Relaxed structures from a DFT study of 1,3-dimethylimidazol-2-ylidene adsorbed on Ru(0001), with a full layer of H in fcc hollows

They can include metastable forms and reference structures, such as a clean host or a free molecule. Learned potentials proposed many of the starting structures, and made any amorphous part.

A slab (C5H24N2Ru64), relaxed in r2SCAN+rVV10 with the first 32 atoms held:
95
Lattice="10.788 0 0 -5.394 9.3427 0 0 0 28" pbc="T T F"
Ru 0 1.557 5
Ru 2.697 1.557 5
Ru 5.394 1.557 5
Ru 8.091 1.557 5
Ru -1.349 3.893 5
Ru 1.349 3.893 5
Ru 4.045 3.893 5
Ru 6.743 3.893 5
Ru -2.697 6.229 5
Ru 0 6.229 5
Ru 2.697 6.229 5
Ru 5.394 6.229 5
Ru -4.045 8.564 5
Ru -1.349 8.564 5
Ru 1.349 8.564 5
Ru 4.045 8.564 5
Ru 1.349 0.779 7.126
Ru 4.045 0.779 7.126
Ru 6.743 0.779 7.126
Ru 9.44 0.779 7.126
Ru 0 3.114 7.126
Ru 2.697 3.114 7.126
Ru 5.394 3.114 7.126
Ru 8.091 3.114 7.126
Ru -1.349 5.45 7.126
Ru 1.349 5.45 7.126
Ru 4.045 5.45 7.126
Ru 6.743 5.45 7.126
Ru -2.697 7.786 7.126
Ru 0 7.786 7.126
Ru 2.697 7.786 7.126
Ru 5.394 7.786 7.126
Ru 2.701 1.546 9.232
Ru 0.005 1.555 9.231
Ru 5.4 1.557 9.23
Ru 8.095 1.552 9.215
Ru -1.343 3.893 9.233
Ru 1.353 3.894 9.222
Ru 4.048 3.892 9.231
Ru 6.745 3.889 9.228
Ru 0.001 6.23 9.233
Ru 2.7 6.223 9.226
Ru 5.406 6.232 9.232
Ru -2.691 6.255 9.234
Ru -4.022 8.549 9.238
Ru -1.367 8.546 9.236
Ru 1.349 8.559 9.241
Ru 4.053 8.56 9.238
Ru 1.347 0.783 11.324
Ru 4.057 0.776 11.311
Ru 6.759 0.786 11.328
Ru 9.432 0.784 11.33
Ru 0.003 3.112 11.33
Ru 2.7 3.12 11.325
Ru 5.401 3.113 11.336
Ru 8.093 3.083 11.317
Ru 1.356 5.447 11.333
Ru 4.046 5.449 11.331
Ru -1.332 5.461 11.322
Ru 6.734 5.459 11.314
Ru -0.002 7.776 11.337
Ru 2.704 7.783 11.334
Ru 5.398 7.775 11.34
Ru -2.685 7.777 12.034
H 4.05 2.379 12.334
H -2.675 4.632 12.255
H 10.785 0.003 12.362
H 2.681 0.132 12.398
H -1.343 2.34 12.377
H 1.354 2.349 12.355
H 6.747 2.344 12.385
H 0.014 4.664 12.364
H 2.702 4.666 12.372
H 5.38 4.654 12.354
H 1.364 6.993 12.367
H 4.043 6.999 12.371
H 0.031 9.336 12.352
H 2.706 9.338 12.374
H -1.22 6.901 12.502
H 6.618 6.929 12.471
H 4.11 0.972 14.006
H 6.81 5.257 13.976
H 2.4 1.418 14.122
C -2.699 7.827 14.094
H -2.254 4.944 14.226
C 3.223 0.924 14.635
C 7.641 5.385 14.666
N -2.497 8.889 14.949
N -2.932 6.786 14.966
H 3.425 1.438 15.573
H 7.41 4.879 15.601
C -2.885 7.196 16.278
C -2.615 8.513 16.268
H -3.049 6.511 17.09
H -2.497 9.219 17.069

A slab (C5H24N2Ru64), relaxed in r2SCAN+rVV10 with the first 32 atoms held:
95
Lattice="10.788 0 0 -5.394 9.3427 0 0 0 28" pbc="T T F"
Ru 0 1.557 5
Ru 2.697 1.557 5
Ru 5.394 1.557 5
Ru 8.091 1.557 5
Ru -1.349 3.893 5
Ru 1.349 3.893 5
Ru 4.045 3.893 5
Ru 6.743 3.893 5
Ru -2.697 6.229 5
Ru 0 6.229 5
Ru 2.697 6.229 5
Ru 5.394 6.229 5
Ru -4.045 8.564 5
Ru -1.349 8.564 5
Ru 1.349 8.564 5
Ru 4.045 8.564 5
Ru 1.349 0.779 7.126
Ru 4.045 0.779 7.126
Ru 6.743 0.779 7.126
Ru 9.44 0.779 7.126
Ru 0 3.114 7.126
Ru 2.697 3.114 7.126
Ru 5.394 3.114 7.126
Ru 8.091 3.114 7.126
Ru -1.349 5.45 7.126
Ru 1.349 5.45 7.126
Ru 4.045 5.45 7.126
Ru 6.743 5.45 7.126
Ru -2.697 7.786 7.126
Ru 0 7.786 7.126
Ru 2.697 7.786 7.126
Ru 5.394 7.786 7.126
Ru 0.023 1.544 9.239
Ru 2.677 1.537 9.235
Ru 5.394 1.552 9.24
Ru 8.096 1.553 9.234
Ru -1.343 3.891 9.234
Ru 1.352 3.882 9.233
Ru 4.052 3.893 9.226
Ru 6.748 3.89 9.215
Ru -2.692 6.231 9.24
Ru 0.005 6.229 9.223
Ru 2.699 6.228 9.232
Ru 5.398 6.223 9.226
Ru -4.038 8.592 9.235
Ru -1.35 8.565 9.233
Ru 1.351 8.56 9.223
Ru 4.057 8.568 9.234
Ru 4.039 0.765 11.335
Ru 6.747 0.776 11.333
Ru 9.434 0.772 11.333
Ru 0.003 3.123 11.333
Ru 2.7 3.113 11.303
Ru 5.414 3.125 11.324
Ru 8.084 3.119 11.329
Ru -1.343 5.448 11.332
Ru 4.053 5.446 11.335
Ru 6.743 5.427 11.324
Ru 1.349 5.453 11.33
Ru -2.688 7.799 11.334
Ru 0.007 7.782 11.333
Ru 2.695 7.784 11.33
Ru 5.397 7.784 11.303
Ru 1.346 0.781 12.034
H 4.102 2.315 12.315
H 2.708 4.713 12.337
H -3.999 6.968 12.314
H 4.015 6.977 12.337
H 6.746 2.333 12.373
H 9.434 2.339 12.361
H 1.337 2.483 12.427
H -2.692 4.67 12.373
H 0.01 4.678 12.372
H 5.391 4.673 12.387
H -1.333 7.005 12.364
H 1.355 7.004 12.373
H 0.01 9.33 12.364
H 2.696 9.331 12.372
H 5.261 9.279 12.428
H -2.569 9.269 12.51
H 3.266 2.871 13.967
H 5.903 7.413 13.972
C 1.268 0.827 14.094
H 1.74 3.74 14.211
H 4.384 8.296 14.209
C 2.437 3.029 14.652
C 5.348 8.052 14.653
N 1.773 1.776 14.957
N -4.693 9.257 14.958
H 2.823 3.434 15.585
H 5.189 7.517 15.588
C 0.848 0.294 16.272
C 1.519 1.459 16.272
H 1.842 2.092 17.078
H -4.929 9.039 17.079

A slab (C5H24N2Ru64), relaxed in r2SCAN+rVV10 with the first 32 atoms held:
95
Lattice="10.788 0 0 -5.394 9.3427 0 0 0 28" pbc="T T F"
Ru 0 1.557 5
Ru 2.697 1.557 5
Ru 5.394 1.557 5
Ru 8.091 1.557 5
Ru -1.349 3.893 5
Ru 1.349 3.893 5
Ru 4.045 3.893 5
Ru 6.743 3.893 5
Ru -2.697 6.229 5
Ru 0 6.229 5
Ru 2.697 6.229 5
Ru 5.394 6.229 5
Ru -4.045 8.564 5
Ru -1.349 8.564 5
Ru 1.349 8.564 5
Ru 4.045 8.564 5
Ru 1.349 0.779 7.126
Ru 4.045 0.779 7.126
Ru 6.743 0.779 7.126
Ru 9.44 0.779 7.126
Ru 0 3.114 7.126
Ru 2.697 3.114 7.126
Ru 5.394 3.114 7.126
Ru 8.091 3.114 7.126
Ru -1.349 5.45 7.126
Ru 1.349 5.45 7.126
Ru 4.045 5.45 7.126
Ru 6.743 5.45 7.126
Ru -2.697 7.786 7.126
Ru 0 7.786 7.126
Ru 2.697 7.786 7.126
Ru 5.394 7.786 7.126
Ru 0.007 1.557 9.226
Ru 2.701 1.552 9.238
Ru 5.397 1.554 9.231
Ru 8.097 1.556 9.234
Ru -1.344 3.893 9.233
Ru 1.354 3.89 9.233
Ru 4.048 3.892 9.238
Ru 6.748 3.892 9.238
Ru -2.691 6.225 9.236
Ru 0.005 6.225 9.235
Ru 2.702 6.224 9.232
Ru 5.401 6.228 9.238
Ru -4.038 8.561 9.229
Ru -1.343 8.561 9.232
Ru 1.351 8.56 9.23
Ru 4.05 8.559 9.226
Ru 1.336 0.762 11.31
Ru 4.052 0.777 11.338
Ru 6.75 0.779 11.326
Ru 9.468 0.766 11.3
Ru 0.01 3.091 11.342
Ru 2.705 3.109 11.342
Ru 5.4 3.113 11.337
Ru 8.096 3.11 11.342
Ru -1.34 5.447 11.343
Ru 1.357 5.447 11.343
Ru 4.054 5.444 11.343
Ru 6.748 5.444 11.343
Ru -2.705 7.79 11.344
Ru 0.005 7.778 11.341
Ru 2.723 7.787 11.334
Ru 5.403 7.804 11.312
H 2.722 9.338 12.339
H -1.321 2.317 12.373
H 1.339 2.317 12.38
H 4.047 2.326 12.375
H 6.76 2.329 12.372
H -2.679 4.66 12.386
H 0.016 4.659 12.372
H 2.702 4.67 12.384
H 5.401 4.666 12.387
H -4.042 7.027 12.379
H -1.336 7.005 12.38
H 1.355 6.998 12.368
H 4.065 7.026 12.376
H -2.704 9.337 12.379
H 0.014 9.326 12.367
H 5.255 9.132 13.917
H 4.818 1.022 14.384
H 5.767 2.493 14.568
C 10.33 0.294 14.836
H -0.181 1.342 14.759
H 8.289 2.251 14.803
C 8.026 1.213 14.915
N 8.884 0.192 14.955
N 6.786 0.726 14.984
C 5.564 1.517 15.004
H 3.26 7.401 14.953
H 0.573 8.085 15.001
C 2.776 8.36 15.002
C 1.458 8.696 15.026
H 5.404 9.179 15.707
H 5.21 1.619 16.03

A slab (C5H24N2Ru64), relaxed in r2SCAN+rVV10 with the first 32 atoms held:
95
Lattice="10.788 0 0 -5.394 9.3427 0 0 0 28" pbc="T T F"
Ru 0 1.557 5
Ru 2.697 1.557 5
Ru 5.394 1.557 5
Ru 8.091 1.557 5
Ru -1.349 3.893 5
Ru 1.349 3.893 5
Ru 4.045 3.893 5
Ru 6.743 3.893 5
Ru -2.697 6.229 5
Ru 0 6.229 5
Ru 2.697 6.229 5
Ru 5.394 6.229 5
Ru -4.045 8.564 5
Ru -1.349 8.564 5
Ru 1.349 8.564 5
Ru 4.045 8.564 5
Ru 1.349 0.779 7.126
Ru 4.045 0.779 7.126
Ru 6.743 0.779 7.126
Ru 9.44 0.779 7.126
Ru 0 3.114 7.126
Ru 2.697 3.114 7.126
Ru 5.394 3.114 7.126
Ru 8.091 3.114 7.126
Ru -1.349 5.45 7.126
Ru 1.349 5.45 7.126
Ru 4.045 5.45 7.126
Ru 6.743 5.45 7.126
Ru -2.697 7.786 7.126
Ru 0 7.786 7.126
Ru 2.697 7.786 7.126
Ru 5.394 7.786 7.126
Ru 0.005 1.552 9.226
Ru 2.704 1.554 9.229
Ru 5.4 1.554 9.232
Ru 8.094 1.553 9.23
Ru -1.343 3.892 9.234
Ru 1.355 3.893 9.225
Ru 4.05 3.888 9.238
Ru 6.745 3.89 9.232
Ru -2.691 6.227 9.238
Ru 0.005 6.229 9.232
Ru 2.703 6.226 9.234
Ru 5.397 6.227 9.238
Ru -4.038 8.563 9.238
Ru -1.343 8.561 9.235
Ru 1.353 8.561 9.235
Ru 4.051 8.56 9.232
Ru 1.357 0.797 11.311
Ru 4.038 0.783 11.343
Ru 6.748 0.771 11.342
Ru 9.465 0.78 11.333
Ru 0.029 3.102 11.301
Ru 2.685 3.098 11.31
Ru 5.401 3.113 11.34
Ru 8.099 3.114 11.326
Ru -1.343 5.445 11.341
Ru 1.359 5.426 11.343
Ru 4.055 5.445 11.342
Ru 6.748 5.448 11.337
Ru -2.691 7.779 11.343
Ru 0.008 7.782 11.343
Ru 2.707 7.782 11.344
Ru 5.403 7.779 11.343
H -1.321 2.33 12.339
H 0.022 0.018 12.373
H 2.7 0.019 12.378
H 4.039 2.329 12.379
H 6.756 2.318 12.369
H -2.674 4.662 12.37
H 0.03 4.651 12.373
H 2.688 4.653 12.379
H 5.398 4.659 12.381
H -4.037 7.003 12.388
H -1.331 6.995 12.386
H 1.365 6.994 12.372
H 4.051 7.006 12.385
H 0.012 9.341 12.379
H 2.704 9.333 12.367
H 1.368 1.946 13.902
H 6.386 3.398 14.362
H 7.378 4.825 14.641
H 1.377 3.505 14.733
C 1.07 2.465 14.82
H -0.909 4.484 14.803
H 10.114 0.282 14.945
N -0.378 2.408 14.947
C -1.204 3.454 14.914
H 7.45 1.049 15.011
C 9.66 1.256 14.997
C 8.354 1.633 15.03
N 8.33 3.006 14.99
C 7.133 3.836 15.022
H 1.529 2 15.692
H 6.759 3.898 16.044

A slab (C5H24N2Ru64), relaxed in rev-vdW-DF2 with the first 32 atoms held:
95
Lattice="10.8452 0 0 -5.4226 9.3922 0 0 0 28.1484" pbc="T T F"
Ru 0 1.565 5.027
Ru 2.711 1.565 5.027
Ru 5.423 1.565 5.027
Ru 8.134 1.565 5.027
Ru -1.356 3.914 5.027
Ru 1.356 3.914 5.027
Ru 4.066 3.914 5.027
Ru 6.779 3.914 5.027
Ru -2.711 6.262 5.027
Ru 0 6.262 5.027
Ru 2.711 6.262 5.027
Ru 5.423 6.262 5.027
Ru -4.066 8.609 5.027
Ru -1.356 8.609 5.027
Ru 1.356 8.609 5.027
Ru 4.066 8.609 5.027
Ru 1.356 0.783 7.164
Ru 4.066 0.783 7.164
Ru 6.779 0.783 7.164
Ru 9.49 0.783 7.164
Ru 0 3.131 7.164
Ru 2.711 3.131 7.164
Ru 5.423 3.131 7.164
Ru 8.134 3.131 7.164
Ru -1.356 5.479 7.164
Ru 1.356 5.479 7.164
Ru 4.066 5.479 7.164
Ru 6.779 5.479 7.164
Ru -2.711 7.827 7.164
Ru 0 7.827 7.164
Ru 2.711 7.827 7.164
Ru 5.423 7.827 7.164
Ru 0.005 1.563 9.28
Ru 2.715 1.554 9.279
Ru 5.429 1.565 9.277
Ru 8.139 1.56 9.264
Ru -1.35 3.914 9.282
Ru 1.36 3.914 9.271
Ru 4.07 3.913 9.279
Ru 6.782 3.911 9.275
Ru -2.705 6.287 9.284
Ru 0 6.263 9.281
Ru 2.714 6.257 9.274
Ru 5.434 6.266 9.28
Ru -4.044 8.595 9.288
Ru -1.373 8.591 9.286
Ru 1.356 8.604 9.289
Ru 4.074 8.606 9.285
Ru 1.355 0.788 11.384
Ru 4.078 0.78 11.366
Ru 6.794 0.79 11.386
Ru 9.483 0.787 11.388
Ru 0.004 3.128 11.389
Ru 2.713 3.136 11.384
Ru 5.43 3.129 11.392
Ru 8.136 3.103 11.376
Ru -1.34 5.489 11.383
Ru 1.364 5.475 11.391
Ru 4.067 5.478 11.39
Ru 6.771 5.486 11.37
Ru -0.001 7.816 11.396
Ru 2.718 7.824 11.392
Ru 5.424 7.817 11.398
Ru -2.699 7.818 12.075
H -2.685 4.66 12.333
H 10.843 0.002 12.431
H -1.351 2.351 12.442
H 1.362 2.36 12.429
H 4.074 2.392 12.4
H 6.781 2.356 12.45
H 0.013 4.689 12.432
H 2.717 4.691 12.438
H 5.405 4.676 12.418
H 1.371 7.032 12.434
H 4.063 7.035 12.44
H 0.033 9.383 12.417
H 2.718 9.388 12.44
H 2.692 0.134 12.467
H 6.649 6.971 12.53
H -1.221 6.94 12.566
H 4.228 0.918 14.042
H 6.746 5.352 14.012
H 2.523 1.421 14.212
C -2.704 7.858 14.152
H -2.399 4.916 14.329
C 3.351 0.891 14.7
C 7.566 5.43 14.736
N -2.976 6.821 15.03
N -2.435 8.91 15.013
H 3.599 1.395 15.642
H 7.261 4.948 15.672
C -2.882 7.223 16.346
C -2.544 8.532 16.336
H -2.375 9.229 17.146
H -3.062 6.541 17.167

A slab (C5H24N2Ru64), relaxed in vdW-DF2 with the first 32 atoms held:
95
Lattice="11.1785 0 0 -5.5893 9.6809 0 0 0 29.0136" pbc="T T F"
Ru 0 1.613 5.181
Ru 2.795 1.613 5.181
Ru 5.589 1.613 5.181
Ru 8.384 1.613 5.181
Ru -1.398 4.034 5.181
Ru 1.398 4.034 5.181
Ru 4.191 4.034 5.181
Ru 6.987 4.034 5.181
Ru -2.795 6.455 5.181
Ru 0 6.455 5.181
Ru 2.795 6.455 5.181
Ru 5.589 6.455 5.181
Ru -4.191 8.874 5.181
Ru -1.398 8.874 5.181
Ru 1.398 8.874 5.181
Ru 4.191 8.874 5.181
Ru 1.398 0.807 7.384
Ru 4.191 0.807 7.384
Ru 6.987 0.807 7.384
Ru 9.782 0.807 7.384
Ru 0 3.227 7.384
Ru 2.795 3.227 7.384
Ru 5.589 3.227 7.384
Ru 8.384 3.227 7.384
Ru -1.398 5.647 7.384
Ru 1.398 5.647 7.384
Ru 4.191 5.647 7.384
Ru 6.987 5.647 7.384
Ru -2.795 8.068 7.384
Ru 0 8.068 7.384
Ru 2.795 8.068 7.384
Ru 5.589 8.068 7.384
Ru 8.389 1.607 9.545
Ru 0.003 1.612 9.564
Ru 2.8 1.601 9.566
Ru 5.596 1.614 9.565
Ru -1.391 4.032 9.564
Ru 1.403 4.035 9.557
Ru 4.196 4.033 9.562
Ru 6.989 4.029 9.565
Ru 2.798 6.449 9.559
Ru -2.789 6.484 9.563
Ru 0.001 6.457 9.571
Ru 5.602 6.458 9.568
Ru -4.165 8.855 9.566
Ru -1.416 8.853 9.566
Ru 1.399 8.869 9.575
Ru 4.199 8.87 9.575
Ru 1.394 0.807 11.721
Ru 4.205 0.804 11.723
Ru 7.004 0.815 11.739
Ru 9.77 0.816 11.74
Ru 0.003 3.225 11.741
Ru 2.8 3.234 11.736
Ru 5.595 3.226 11.746
Ru 8.389 3.189 11.725
Ru 1.406 5.645 11.746
Ru 4.192 5.644 11.744
Ru -1.384 5.661 11.722
Ru 6.976 5.663 11.727
Ru -0.005 8.061 11.748
Ru 2.799 8.063 11.746
Ru 5.601 8.054 11.751
H 8.384 4.799 12.646
Ru -2.789 8.059 12.566
H 1.404 2.446 12.746
H 4.191 2.442 12.745
H 5.609 0.006 12.756
H 11.165 0.003 12.75
H 2.792 0.134 12.804
H -1.387 2.431 12.782
H 6.988 2.43 12.781
H 0.017 4.831 12.759
H 2.8 4.836 12.774
H 5.582 4.831 12.76
H 1.411 7.246 12.766
H 4.183 7.249 12.767
H 2.8 9.673 12.774
H -1.272 7.155 12.913
H 6.865 7.162 12.912
H 1.958 1.248 14.645
H 3.731 1.206 14.636
H -1.951 5.326 14.658
H 7.454 5.349 14.65
C -2.795 8.116 14.678
C 2.841 0.964 15.212
C -2.837 5.6 15.227
N -2.78 9.208 15.541
N -2.819 7.035 15.553
H 2.858 1.515 16.151
H -2.848 5.048 16.165
C -2.821 7.451 16.881
C -2.797 8.804 16.874
H -2.839 6.751 17.695
H -2.79 9.513 17.68

A slab (C5H24N2Ru64), relaxed in rev-vdW-DF2 with the first 32 atoms held:
95
Lattice="10.8452 0 0 -5.4226 9.3922 0 0 0 28.1484" pbc="T T F"
Ru 0 1.565 5.027
Ru 2.711 1.565 5.027
Ru 5.423 1.565 5.027
Ru 8.134 1.565 5.027
Ru -1.356 3.914 5.027
Ru 1.356 3.914 5.027
Ru 4.066 3.914 5.027
Ru 6.779 3.914 5.027
Ru -2.711 6.262 5.027
Ru 0 6.262 5.027
Ru 2.711 6.262 5.027
Ru 5.423 6.262 5.027
Ru -4.066 8.609 5.027
Ru -1.356 8.609 5.027
Ru 1.356 8.609 5.027
Ru 4.066 8.609 5.027
Ru 1.356 0.783 7.164
Ru 4.066 0.783 7.164
Ru 6.779 0.783 7.164
Ru 9.49 0.783 7.164
Ru 0 3.131 7.164
Ru 2.711 3.131 7.164
Ru 5.423 3.131 7.164
Ru 8.134 3.131 7.164
Ru -1.356 5.479 7.164
Ru 1.356 5.479 7.164
Ru 4.066 5.479 7.164
Ru 6.779 5.479 7.164
Ru -2.711 7.827 7.164
Ru 0 7.827 7.164
Ru 2.711 7.827 7.164
Ru 5.423 7.827 7.164
Ru 0.007 1.565 9.274
Ru 2.716 1.561 9.286
Ru 5.426 1.562 9.281
Ru 8.14 1.565 9.282
Ru -1.351 3.913 9.281
Ru 1.362 3.911 9.283
Ru 4.07 3.912 9.286
Ru 6.784 3.912 9.286
Ru -2.706 6.258 9.284
Ru 0.005 6.258 9.284
Ru 2.717 6.257 9.281
Ru 5.43 6.26 9.285
Ru -4.06 8.606 9.277
Ru -1.35 8.606 9.281
Ru 1.359 8.606 9.278
Ru 4.072 8.605 9.274
Ru 1.343 0.767 11.37
Ru 4.073 0.782 11.399
Ru 6.785 0.783 11.384
Ru 9.518 0.771 11.361
Ru 0.009 3.109 11.401
Ru 2.72 3.125 11.401
Ru 5.427 3.13 11.396
Ru 8.139 3.126 11.4
Ru -1.348 5.476 11.402
Ru 1.364 5.475 11.402
Ru 4.076 5.473 11.402
Ru 6.784 5.473 11.402
Ru -2.719 7.832 11.402
Ru 0.005 7.82 11.4
Ru 2.735 7.829 11.391
Ru 5.431 7.846 11.371
H -1.328 2.326 12.441
H 1.347 2.328 12.446
H 6.798 2.34 12.438
H 0.015 4.684 12.44
H -1.345 7.044 12.446
H 1.362 7.036 12.435
H -4.066 7.063 12.445
H 4.088 7.061 12.439
H -2.72 9.387 12.445
H 0.013 9.377 12.436
H 2.741 9.388 12.412
H 4.073 2.336 12.45
H -2.696 4.686 12.453
H 2.717 4.696 12.451
H 5.43 4.692 12.455
H 5.482 9.075 13.89
H 5.153 1.042 14.442
H 6.167 2.462 14.754
C 10.633 0.037 14.903
H 8.673 2.09 14.921
H 0.13 1.072 15.009
C 8.364 1.055 15.021
H 3.436 7.251 15.019
N 7.098 0.617 15.085
C 5.906 1.462 15.12
H 0.77 8.05 15.078
C 2.993 8.238 15.078
C 1.684 8.631 15.109
N 3.76 9.385 15.05
H 5.674 8.791 15.666
H 5.52 1.515 16.147

A slab (C5H24N2Ru64), relaxed in vdW-DF2 with the first 32 atoms held:
95
Lattice="11.1785 0 0 -5.5893 9.6809 0 0 0 29.0136" pbc="T T F"
Ru 0 1.613 5.181
Ru 2.795 1.613 5.181
Ru 5.589 1.613 5.181
Ru 8.384 1.613 5.181
Ru -1.398 4.034 5.181
Ru 1.398 4.034 5.181
Ru 4.191 4.034 5.181
Ru 6.987 4.034 5.181
Ru -2.795 6.455 5.181
Ru 0 6.455 5.181
Ru 2.795 6.455 5.181
Ru 5.589 6.455 5.181
Ru -4.191 8.874 5.181
Ru -1.398 8.874 5.181
Ru 1.398 8.874 5.181
Ru 4.191 8.874 5.181
Ru 1.398 0.807 7.384
Ru 4.191 0.807 7.384
Ru 6.987 0.807 7.384
Ru 9.782 0.807 7.384
Ru 0 3.227 7.384
Ru 2.795 3.227 7.384
Ru 5.589 3.227 7.384
Ru 8.384 3.227 7.384
Ru -1.398 5.647 7.384
Ru 1.398 5.647 7.384
Ru 4.191 5.647 7.384
Ru 6.987 5.647 7.384
Ru -2.795 8.068 7.384
Ru 0 8.068 7.384
Ru 2.795 8.068 7.384
Ru 5.589 8.068 7.384
Ru 0.008 1.614 9.557
Ru 2.8 1.609 9.573
Ru 5.592 1.61 9.565
Ru 8.39 1.613 9.568
Ru -1.392 4.034 9.566
Ru 1.404 4.03 9.569
Ru 4.194 4.032 9.572
Ru 6.994 4.032 9.572
Ru -2.788 6.45 9.57
Ru 2.801 6.448 9.565
Ru 0.005 6.45 9.572
Ru 5.597 6.452 9.572
Ru -4.184 8.87 9.561
Ru -1.391 8.87 9.567
Ru 1.4 8.87 9.562
Ru 4.197 8.868 9.557
Ru 1.374 0.787 11.718
Ru 6.989 0.807 11.731
Ru 9.82 0.791 11.706
Ru 5.593 3.226 11.745
Ru 2.82 8.069 11.739
Ru 5.597 8.096 11.719
Ru 4.202 0.805 11.752
Ru 0.009 3.201 11.754
Ru 2.804 3.225 11.755
Ru 8.387 3.225 11.753
Ru -1.392 5.644 11.754
Ru 1.407 5.644 11.755
Ru 4.197 5.639 11.755
Ru 6.994 5.639 11.754
Ru -2.805 8.074 11.753
Ru 0.004 8.062 11.753
H 2.825 9.679 12.735
H 2.78 -0.001 12.773
H -1.375 2.394 12.776
H 1.385 2.396 12.778
H 4.196 2.407 12.785
H 7.006 2.414 12.771
H -2.781 4.83 12.791
H 0.012 4.83 12.769
H 2.796 4.842 12.789
H 5.595 4.838 12.786
H -4.198 7.283 12.774
H -1.389 7.262 12.777
H 1.403 7.257 12.768
H 4.21 7.285 12.774
H 0.011 9.668 12.78
H 5.567 8.966 14.587
H 5.376 1.153 14.906
H 0.031 0.96 15.152
H 6.436 2.542 15.162
H 8.949 2.077 15.339
C 5.277 9.638 15.396
N 7.319 0.674 15.543
C 8.606 1.064 15.463
H 3.39 7.53 15.522
N 3.801 9.65 15.501
C 6.141 1.572 15.557
H 0.765 8.422 15.583
C 2.986 8.525 15.565
C 1.692 8.965 15.596
H 5.702 9.306 16.344
H 5.772 1.667 16.578
